Relaxed structures: RuAl(110) on HfN(001) (rock salt structure)

The metal film is strained to fit the substrate, and the learned potential PET-MAD placed it. DFT then relaxed the substrate's upper half and the film's two nearest planes, with the rest of the film rigid.

The substrate's slab alone (24 Hf and 24 N atoms), relaxed in r2SCAN+rVV10:
48
Lattice="3.1926 6.3852 0 -6.3852 6.3852 0 0 0 26.9539" pbc="T T F"
N -1.596 1.596 5.5
N -4.789 4.788 5.5
N -1.596 4.788 5.5
N 1.596 4.788 5.5
N -4.789 7.981 5.5
N -1.596 7.981 5.5
Hf 0 0 5.663
Hf -3.193 3.192 5.663
Hf 0 3.192 5.663
Hf -3.193 6.385 5.663
Hf 0 6.385 5.663
Hf -3.192 9.578 5.663
N 0 0 7.816
Hf -1.596 1.596 7.816
N -3.193 3.193 7.816
N 0 3.193 7.816
Hf -4.789 4.789 7.816
Hf -1.596 4.789 7.816
Hf 1.596 4.789 7.816
N -3.193 6.385 7.816
N 0 6.385 7.816
Hf -4.789 7.981 7.816
Hf -1.596 7.982 7.816
N -3.193 9.578 7.816
Hf 0 0 10.05
Hf -3.193 3.192 10.05
Hf 0 3.192 10.05
Hf -3.193 6.385 10.05
Hf 0 6.385 10.05
Hf -3.193 9.578 10.05
N -1.596 1.596 10.099
N -4.789 4.789 10.099
N -1.596 4.789 10.099
N 1.596 4.789 10.099
N -4.789 7.981 10.099
N -1.596 7.981 10.099
Hf -1.596 1.596 12.229
Hf -4.789 4.788 12.229
Hf -1.596 4.788 12.229
Hf 1.597 4.788 12.229
Hf -4.789 7.981 12.229
Hf -1.596 7.981 12.229
N 0 -0.001 12.381
N -3.193 3.192 12.381
N 0 3.192 12.381
N -3.192 6.385 12.381
N 0 6.385 12.381
N -3.192 9.577 12.381

The strained film alone (20 Al and 20 Ru atoms), relaxed in r2SCAN+rVV10:
40
Lattice="3.1926 6.3852 0 -6.3852 6.3852 0 0 0 26.9539" pbc="T T F"
Al -0.604 4.325 14.65
Al 1.95 5.602 14.65
Al -5.074 6.88 14.65
Al -2.52 8.157 14.65
Al 0.034 9.434 14.65
Ru -0.924 1.771 14.673
Ru -2.839 5.602 14.673
Ru -0.285 6.879 14.673
Ru -4.755 9.433 14.673
Ru -2.201 10.71 14.673
Al 0.353 2.409 16.793
Ru -1.882 3.686 16.783
Al -4.116 4.963 16.793
Ru 0.673 4.963 16.783
Al -1.562 6.24 16.793
Ru -3.797 7.517 16.783
Al 0.992 7.517 16.793
Ru -1.243 8.794 16.783
Al -3.478 10.072 16.793
Ru -3.159 12.626 16.783
Ru -0.924 1.771 18.896
Al -0.605 4.325 18.895
Ru -2.84 5.602 18.896
Al 1.949 5.602 18.895
Al -5.074 6.879 18.895
Ru -0.285 6.879 18.896
Al -2.52 8.156 18.895
Ru -4.755 9.433 18.896
Al 0.034 9.433 18.895
Ru -2.201 10.71 18.896
Al 0.353 2.41 21.001
Ru -1.882 3.687 21.001
Al -4.117 4.964 21.001
Ru 0.672 4.964 21.001
Al -1.562 6.241 21.001
Ru -3.797 7.518 21.001
Al 0.992 7.518 21.001
Ru -1.243 8.795 21.001
Al -3.478 10.072 21.001
Ru -3.159 12.626 21.001
